Relaxed structures: C2/m Al2O3(100) on F-43m CdS(110)

3 cells of Al2O3(100) on 2 of CdS(110), with [001] along [001]; the film is strained by +4.5% and −4.8% in the plane and −0.6% along its normal. The learned potential PET-MAD placed the film on the substrate, for up to three pairs of terminations. DFT then relaxed up to 6 Å on each side of the interface, with the rest of the substrate held and the rest of the film rigid, and the same atoms of each slab alone.

The interface (48 Al, 22 Cd, 72 O and 22 S atoms), relaxed in r2SCAN+rVV10:
164
Lattice="0 5.862 0 -8.2902 0 0 0 0 57.6" pbc="T T F"
S -6.21 1.59 6.672
S -2.065 1.59 6.672
Cd -8.283 0.443 7.321
Cd -4.138 0.443 7.321
Cd -6.213 2.965 8.769
Cd -2.067 2.965 8.769
S -8.285 4.418 8.938
S -4.14 4.418 8.938
S -6.214 1.511 10.909
S -2.069 1.511 10.909
Cd -8.287 0.048 11.003
Cd -4.142 0.048 11.003
Cd -6.218 2.931 13.014
Cd -2.072 2.931 13.014
S -4.145 4.396 13.014
S 0 4.396 13.014
Cd -4.145 0 15.086
Cd 0 0 15.086
S -6.218 1.466 15.086
S -2.072 1.466 15.086
Cd -6.218 2.931 17.159
Cd -2.072 2.931 17.159
S -4.145 4.396 17.159
S 0 4.396 17.159
Cd -4.145 0 19.231
Cd 0 0 19.231
S -6.218 1.466 19.231
S -2.072 1.466 19.231
Cd -6.218 2.931 21.304
Cd -2.072 2.931 21.304
S -4.145 4.396 21.304
S 0 4.396 21.304
S -2.074 1.459 23.344
Cd -4.148 0.007 23.364
Cd -0.001 0.005 23.365
S -6.221 1.469 23.376
Cd -2.079 2.927 25.417
Cd -6.22 2.962 25.432
S -4.146 4.391 25.436
S -0.007 4.389 25.438
Cd -8.267 0.222 27.279
Cd -4.175 0.206 27.292
S -2.08 1.501 27.44
S -6.217 1.562 27.512
O -7.625 0.287 29.975
O -4.761 0.282 29.964
O -2.046 0.323 30.143
Al -6.194 1.616 30.139
O -7.605 2.879 30.073
O -4.781 2.876 30.067
O -2.046 2.905 30.171
Al -3.404 1.621 30.329
Al -0.689 1.622 30.337
Al -7.585 4.524 30.83
Al -4.8 4.521 30.827
Al -2.047 4.55 30.9
O -6.191 4.559 31.867
O -3.449 4.556 31.92
O -0.647 4.556 31.922
O -6.193 1.548 32.04
O -3.429 1.564 32.139
O -0.667 1.565 32.144
Al -7.55 1.601 33.128
Al -4.835 1.601 33.125
Al -2.049 1.604 33.183
Al -6.193 4.467 33.748
Al -3.436 4.461 33.768
Al -0.66 4.46 33.769
O -7.562 3.216 33.871
O -4.823 3.216 33.87
O -2.048 3.226 33.893
O -7.565 5.836 33.942
O -4.82 5.837 33.941
O -2.048 5.828 33.952
O -6.193 4.625 35.71
O -3.429 4.625 35.71
O -0.666 4.625 35.71
O -6.192 1.393 35.787
O -3.429 1.393 35.787
O -0.666 1.393 35.787
Al -7.574 0.143 35.882
Al -4.81 0.143 35.882
Al -2.047 0.143 35.882
Al -6.193 3.006 36.545
Al -3.429 3.006 36.545
Al -0.666 3.006 36.545
O -7.574 3.056 37.588
O -4.811 3.056 37.588
O -2.047 3.056 37.588
O -7.574 0.051 37.734
O -4.81 0.051 37.734
O -2.047 0.051 37.734
Al -6.192 0.1 38.776
Al -3.429 0.1 38.776
Al -0.665 0.1 38.776
Al -7.573 2.963 39.439
Al -4.81 2.963 39.439
Al -2.047 2.963 39.439
O -6.192 1.712 39.535
O -3.429 1.712 39.535
O -0.665 1.712 39.535
O -6.192 4.343 39.612
O -3.428 4.343 39.612
O -0.665 4.343 39.612
O -7.574 3.135 41.379
O -4.811 3.135 41.379
O -2.048 3.135 41.379
O -7.574 5.766 41.457
O -4.811 5.766 41.457
O -2.047 5.766 41.457
Al -6.192 4.516 41.552
Al -3.429 4.516 41.552
Al -0.665 4.516 41.552
Al -7.574 1.516 42.215
Al -4.811 1.516 42.215
Al -2.048 1.516 42.215
O -6.193 1.567 43.257
O -3.429 1.567 43.257
O -0.666 1.567 43.257
O -6.192 4.423 43.404
O -3.429 4.423 43.404
O -0.665 4.423 43.404
Al -7.574 4.473 44.445
Al -4.811 4.473 44.445
Al -2.047 4.473 44.445
Al -6.192 1.474 45.108
Al -3.428 1.474 45.108
Al -0.665 1.474 45.108
O -7.574 0.223 45.205
O -4.81 0.223 45.205
O -2.047 0.223 45.205
O -7.573 2.854 45.282
O -4.81 2.854 45.282
O -2.047 2.854 45.282
O -6.194 1.642 47.038
O -3.431 1.642 47.038
O -0.668 1.642 47.038
O -6.194 4.253 47.09
O -3.431 4.253 47.09
O -0.667 4.253 47.09
Al -7.575 3.013 47.236
Al -4.812 3.013 47.236
Al -2.049 3.013 47.236
Al -6.194 0.007 47.814
Al -3.43 0.007 47.814
Al -0.667 0.007 47.814
O -7.575 0.043 48.845
O -4.812 0.043 48.845
O -2.049 0.043 48.845
O -7.574 2.938 49.105
O -4.811 2.938 49.105
O -2.047 2.938 49.105
Al -6.192 2.95 50.17
Al -3.429 2.95 50.17
Al -0.665 2.95 50.17
Al -7.574 0.027 50.662
Al -4.81 0.027 50.662
Al -2.047 0.027 50.662
O -6.192 1.292 50.937
O -3.429 1.292 50.937
O -0.665 1.292 50.937
O -6.193 4.617 50.923
O -3.43 4.617 50.923
O -0.666 4.617 50.923

The strained slab of C2/m Al2O3(100) alone (48 Al and 72 O atoms), relaxed in r2SCAN+rVV10:
120
Lattice="0 5.862 0 -8.2902 0 0 0 0 34.56" pbc="T T F"
O -7.574 0.331 6.844
O -4.811 0.331 6.845
O -2.047 0.331 6.844
O -7.574 2.869 6.861
O -4.811 2.868 6.862
O -2.047 2.869 6.862
Al -6.193 1.597 7.116
Al -3.429 1.597 7.116
Al -0.666 1.596 7.116
Al -7.574 4.535 7.607
Al -4.811 4.535 7.607
Al -2.047 4.535 7.607
O -6.192 4.545 8.672
O -3.429 4.545 8.672
O -0.666 4.545 8.672
O -6.192 1.576 8.931
O -3.429 1.575 8.931
O -0.666 1.576 8.932
Al -7.574 1.612 9.964
Al -4.811 1.612 9.964
Al -2.047 1.612 9.964
Al -6.192 4.469 10.539
Al -3.429 4.469 10.539
Al -0.666 4.469 10.539
O -7.574 3.232 10.677
O -4.811 3.232 10.678
O -2.047 3.232 10.677
O -7.574 5.835 10.733
O -4.811 5.835 10.733
O -2.047 5.835 10.733
O -6.192 4.628 12.496
O -3.429 4.628 12.496
O -0.665 4.628 12.496
O -6.192 1.397 12.574
O -3.429 1.397 12.574
O -0.665 1.397 12.574
Al -7.573 0.146 12.669
Al -4.81 0.146 12.669
Al -2.047 0.146 12.669
Al -6.192 3.009 13.332
Al -3.429 3.009 13.332
Al -0.665 3.009 13.332
O -7.574 3.059 14.374
O -4.811 3.059 14.374
O -2.047 3.059 14.374
O -7.573 0.054 14.52
O -4.81 0.054 14.52
O -2.047 0.054 14.52
Al -6.192 0.103 15.562
Al -3.428 0.103 15.562
Al -0.665 0.103 15.562
Al -7.573 2.967 16.225
Al -4.81 2.967 16.225
Al -2.046 2.967 16.225
O -6.191 1.716 16.321
O -3.428 1.716 16.321
O -0.665 1.716 16.321
O -6.191 4.347 16.398
O -3.428 4.347 16.398
O -0.665 4.347 16.398
O -7.574 3.139 18.166
O -4.811 3.139 18.166
O -2.047 3.139 18.166
O -7.574 5.77 18.244
O -4.81 5.77 18.244
O -2.047 5.77 18.244
Al -6.192 4.519 18.338
Al -3.428 4.519 18.338
Al -0.665 4.519 18.338
Al -7.574 1.52 19.001
Al -4.811 1.52 19.001
Al -2.047 1.52 19.001
O -6.192 1.57 20.044
O -3.429 1.57 20.044
O -0.665 1.57 20.044
O -6.192 4.427 20.19
O -3.428 4.427 20.19
O -0.665 4.427 20.19
Al -7.574 4.476 21.232
Al -4.81 4.476 21.232
Al -2.047 4.476 21.232
Al -6.191 1.478 21.895
Al -3.428 1.478 21.895
Al -0.664 1.478 21.895
O -7.573 0.227 21.991
O -4.81 0.227 21.991
O -2.046 0.227 21.991
O -7.573 2.857 22.068
O -4.81 2.857 22.068
O -2.046 2.857 22.068
O -6.194 1.646 23.824
O -3.431 1.646 23.824
O -0.667 1.646 23.824
O -6.194 4.256 23.877
O -3.43 4.256 23.877
O -0.667 4.256 23.877
Al -7.575 3.017 24.022
Al -4.811 3.017 24.022
Al -2.048 3.017 24.022
Al -6.194 0.011 24.601
Al -3.43 0.011 24.601
Al -0.667 0.011 24.601
O -7.575 0.047 25.632
O -4.812 0.047 25.632
O -2.048 0.047 25.632
O -7.574 2.942 25.891
O -4.81 2.942 25.891
O -2.047 2.942 25.891
Al -6.192 2.953 26.957
Al -3.429 2.953 26.957
Al -0.665 2.953 26.957
Al -7.573 0.031 27.448
Al -4.81 0.031 27.448
Al -2.047 0.031 27.448
O -6.192 1.295 27.723
O -3.428 1.295 27.723
O -0.665 1.295 27.723
O -6.193 4.621 27.71
O -3.429 4.621 27.71
O -0.666 4.621 27.71
